Relaxed surfaces of LaRu2B2 (Fddd)

Miller indices refer to the conventional cell with roughly a = 6.4 Å, b = 9.3 Å, c = 10.2 Å. A slab's termination, or an adsorbate's site, needn't be the most stable one. Unless it was free, the lattice is the bulk crystal's, which may come from another functional.

A (111) slab with La2 beyond the crystal's formula (8 B, 6 La and 8 Ru atoms), relaxed in r2SCAN:
22
Lattice="5.6207 0 0 -1.8804 5.7237 0 0 0 26.2158" pbc="T T F"
La -1.595 5.583 8.238
La 2.945 2.263 9.224
B 1.338 4.713 9.407
Ru 0.056 3.129 9.496
B 0.481 1.405 10.573
Ru 2.851 5.46 10.662
Ru 0.053 5.633 10.787
B -1.279 3.991 10.994
Ru 4.73 2.195 11.99
B 3.365 0.607 12.16
La 1.879 3.271 12.531
La -0.928 5.509 13.685
B -0.534 2.449 14.055
Ru 3.722 0.861 14.226
B 2.23 4.788 15.221
Ru 0.898 3.146 15.429
B 2.35 1.651 15.643
Ru 3.72 3.319 15.554
Ru 0.894 5.65 16.72
B -0.387 4.067 16.809
La -0.114 0.793 16.992
La 2.546 3.196 17.977

A (111) slab with La5Ru2 beyond the crystal's formula (22 B, 16 La and 24 Ru atoms), relaxed in r2SCAN:
62
Lattice="6.0246 0 0 -2.516 10.6797 0 0 0 30.9161" pbc="T T F"
La 2.047 5.344 8.23
La 3.025 9.998 8.344
La 2.901 1.803 9.162
La -0.801 7.263 9.274
B -0.274 2.57 9.433
Ru 4.74 4.331 9.538
Ru 0.208 9.735 9.508
B 2.962 4.341 10.594
Ru 1.78 6.128 10.638
Ru -0.094 0.901 10.665
Ru 2.697 8.815 10.728
B -1.486 9.756 10.733
Ru 1.067 3.442 10.775
B 1.581 10.601 10.994
B -0.062 5.241 11.051
Ru 2.267 0.165 12.02
Ru 4.117 5.472 11.98
B 2.957 7.222 12.095
B 1.179 1.935 12.197
La 4.254 2.49 12.585
La -0.014 7.853 12.617
La 1.254 4.497 13.706
La 2.99 9.824 13.668
B 4.258 5.079 14.037
B -0.046 10.423 14.054
Ru 1.319 1.53 14.249
Ru 3.1 6.869 14.179
B 5.516 1.68 15.246
B 1.266 7.027 15.206
Ru 4.367 3.482 15.407
Ru 0.111 8.82 15.399
Ru 3.663 0.75 15.517
Ru -0.593 6.089 15.509
B 2.508 2.544 15.71
B -1.742 7.891 15.67
Ru 0.674 2.701 16.737
Ru 2.455 8.04 16.667
B -0.484 4.491 16.879
B 1.304 9.827 16.862
La 2.52 5.074 17.211
La -1.732 10.426 17.248
La 3.788 1.718 18.299
La -0.48 7.08 18.331
B 2.595 7.635 18.72
B 0.816 2.349 18.821
Ru -0.343 4.099 18.936
Ru 1.506 9.406 18.896
B 3.836 4.33 19.865
B -0.323 9.649 19.922
Ru 2.707 6.129 20.141
Ru 1.077 0.755 20.188
B 2.744 10.494 20.183
Ru 1.994 3.442 20.278
B 0.812 5.23 20.322
Ru 3.868 8.669 20.251
Ru -0.966 5.24 21.378
Ru 1.05 10.515 21.408
B 4.048 7 21.483
La 4.575 2.308 21.642
La 0.873 7.768 21.754
La -1.767 10.252 22.572
La 1.727 4.226 22.686

A (111) slab with La4Ru2 beyond the crystal's formula (16 B, 12 La and 18 Ru atoms), relaxed in r2SCAN:
46
Lattice="6.0246 0 0 -2.516 10.6797 0 0 0 27.2808" pbc="T T F"
Ru 2.469 0.244 7.991
La 4.012 2.088 8.483
La -0.053 7.919 8.639
La 2.999 9.755 9.632
La 1.243 4.406 9.714
B 4.061 5.141 9.944
Ru 2.997 6.867 10.028
B -0.052 10.449 9.957
Ru 1.26 1.549 10.065
B 5.471 1.654 11.054
Ru 4.298 3.457 11.143
B 1.211 6.986 11.062
Ru 0.057 8.784 11.243
Ru -0.658 6.065 11.297
Ru 3.623 0.743 11.406
B 2.456 2.545 11.544
B -1.813 7.859 11.504
Ru 0.603 2.723 12.515
Ru 2.397 8.016 12.521
B -0.527 4.475 12.673
B 1.287 9.806 12.724
La -1.753 10.401 13.046
La 2.532 5.076 13.064
La 3.772 1.703 14.235
La -0.513 7.028 14.217
B 0.732 2.299 14.556
B 2.546 7.629 14.608
Ru -0.378 4.089 14.76
Ru 1.417 9.381 14.765
B -0.437 9.56 15.737
B 3.833 4.245 15.776
Ru 0.912 0.682 15.874
Ru 1.962 3.321 16.038
Ru 2.677 6.04 15.984
Ru 3.746 8.648 16.138
B 0.809 5.118 16.219
B 2.573 10.451 16.227
Ru 0.759 10.556 17.216
B 2.072 1.656 17.324
Ru -0.978 5.238 17.253
B 3.983 6.963 17.337
La 5.045 2.349 17.648
La 0.776 7.699 17.566
La 2.073 4.186 18.642
La -1.992 10.017 18.798
Ru 2.066 1.18 19.29

A (111) slab (12 B, 6 La and 12 Ru atoms), relaxed in r2SCAN:
30
Lattice="5.6207 0 0 -1.8804 5.7237 0 0 0 28.5659" pbc="T T F"
La 2.866 2.205 7.92
B 1.436 4.636 8.386
Ru 0.046 3.153 8.456
B 0.567 1.437 9.418
Ru 2.956 5.512 9.426
Ru 0.124 5.656 9.6
B -1.306 4.008 9.828
Ru 4.714 2.182 10.839
B 3.467 0.507 10.983
La 1.897 3.282 11.349
La -0.923 5.523 12.508
B -0.515 2.464 12.87
Ru 3.764 0.798 13.058
B 2.288 4.719 14.036
Ru 0.947 3.06 14.239
Ru 3.764 3.262 14.327
B 2.424 1.603 14.53
Ru 0.947 5.524 15.508
B -0.394 3.858 15.696
La 0.013 0.799 16.058
La 2.815 3.04 17.217
B 3.124 0.091 17.583
Ru -0.002 4.14 17.727
B 0.396 2.314 18.738
Ru 4.587 0.666 18.966
Ru 1.756 0.81 19.14
B -1.476 4.885 19.148
Ru -0.955 3.169 20.11
B 3.276 1.686 20.18
La 1.846 4.117 20.646

A (111) slab with La7Ru6 beyond the crystal's formula (18 B, 16 La and 24 Ru atoms), relaxed in r2SCAN:
58
Lattice="6.8374 0 0 0.688 9.4103 0 0 0 30.9161" pbc="T T F"
La 0.625 7.937 8.334
La 3.887 5.682 8.662
La 3.783 0.344 8.901
La 0.367 3.324 9.122
Ru 6.995 6.037 9.935
Ru 2.745 2.155 9.974
Ru 6.427 0.429 10.643
Ru 2.214 7.739 10.649
Ru 3.014 4.933 10.737
B 1.629 0.416 10.793
Ru 5.027 2.835 10.78
B 5.319 4.847 10.858
B 6.552 7.895 10.947
Ru 5.05 6.618 11.842
Ru 1.334 2.06 12.133
B 2.979 6.682 12.192
B 6.127 1.964 12.297
La 3.873 0.157 12.582
La 0.733 4.861 12.663
La 4.161 3.763 13.588
La 1.068 8.53 13.6
B 5.545 6.549 13.901
B 1.812 1.785 14.111
Ru 3.436 6.658 14.174
Ru 6.512 1.971 14.347
B 2.145 5.355 15.215
B 5.221 0.647 15.29
Ru 6.807 5.595 15.339
Ru 3.104 0.891 15.462
Ru 5.454 8.034 15.454
Ru 1.75 3.329 15.577
B 3.337 8.277 15.626
B 6.412 3.569 15.701
Ru 2.045 6.953 16.569
Ru 5.121 2.266 16.742
B 6.745 7.139 16.805
B 3.012 2.376 17.015
La 0.652 0.394 17.316
La 4.396 5.162 17.328
La 0.987 4.063 18.253
La 4.685 8.768 18.334
B 2.431 6.961 18.619
B 5.579 2.242 18.724
Ru 7.224 6.865 18.783
Ru 3.508 2.307 19.074
B 2.005 1.03 19.97
B 3.239 4.077 20.058
Ru 3.53 6.09 20.136
B 6.929 8.509 20.124
Ru 5.544 3.991 20.18
Ru 6.343 1.186 20.267
Ru 2.13 8.496 20.273
Ru 5.812 6.77 20.942
Ru 1.562 2.888 20.981
La 1.353 5.6 21.794
La 4.775 8.581 22.015
La 4.671 3.243 22.254
La 1.095 0.988 22.582
